Relaxed structures: Cs2ZrPAs

Films of Cs2ZrPAs with (100) faces were cut to different thicknesses. Each has the bulk's composition, and bare surfaces. Indices refer to the conventional cell of the ordered crystal (Immm). On the tetragonal axes of the simpler crystal in which P and As aren't told apart, (100) is of the type {100}. The in-plane lattice was held at the bulk's, and all atoms relaxed.

The (100) surface of Cs2ZrPAs (Immm), 5.2 Å film, relaxed in PBE (VASP):
10
Lattice="15.081 0 0 0 5.3282 0 0 0 15.5872" pbc="T T F"
Cs 5.256 0 5.615
Cs 9.825 0 5.615
P 7.541 2.664 5.691
As 0 2.664 6.948
Zr 0 0 7.543
Zr 7.541 2.664 8.044
As 7.541 0 8.639
P 0 0 9.896
Cs 2.284 2.664 9.972
Cs 12.797 2.664 9.972

The (100) surface of Cs2ZrPAs (Immm), 7.8 Å film, relaxed in PBE (VASP):
15
Lattice="15.081 0 0 0 5.3282 0 0 0 18.1744" pbc="T T F"
Cs 5.285 0 6.051
Cs 9.796 0 6.051
As 0 2.664 6.096
P 7.541 2.664 6.589
Zr 0 0 6.655
P 0 0 9.087
As 7.541 0 9.087
Cs 2.371 2.664 9.087
Zr 7.541 2.664 9.087
Cs 12.71 2.664 9.087
Zr 0 0 11.52
P 7.541 2.664 11.586
Cs 5.285 0 12.124
Cs 9.796 0 12.124
As 0 2.664 12.078

The (100) surface of Cs2ZrPAs (Immm), 10.3 Å film, relaxed in PBE (VASP):
20
Lattice="15.081 0 0 0 5.3282 0 0 0 20.7615" pbc="T T F"
Cs 5.304 0 5.816
Cs 9.777 0 5.816
P 7.541 2.664 6.228
As 0 2.664 6.414
Zr 0 0 6.987
Zr 7.541 2.664 8.654
As 7.541 0 8.895
Cs 2.387 2.664 9.139
Cs 12.695 2.664 9.139
P 0 0 9.387
P 7.541 2.664 11.374
Cs 5.154 0 11.622
Cs 9.927 0 11.622
As 0 2.664 11.866
Zr 0 0 12.108
Zr 7.541 2.664 13.775
As 7.541 0 14.348
P 0 0 14.534
Cs 2.236 2.664 14.946
Cs 12.845 2.664 14.946
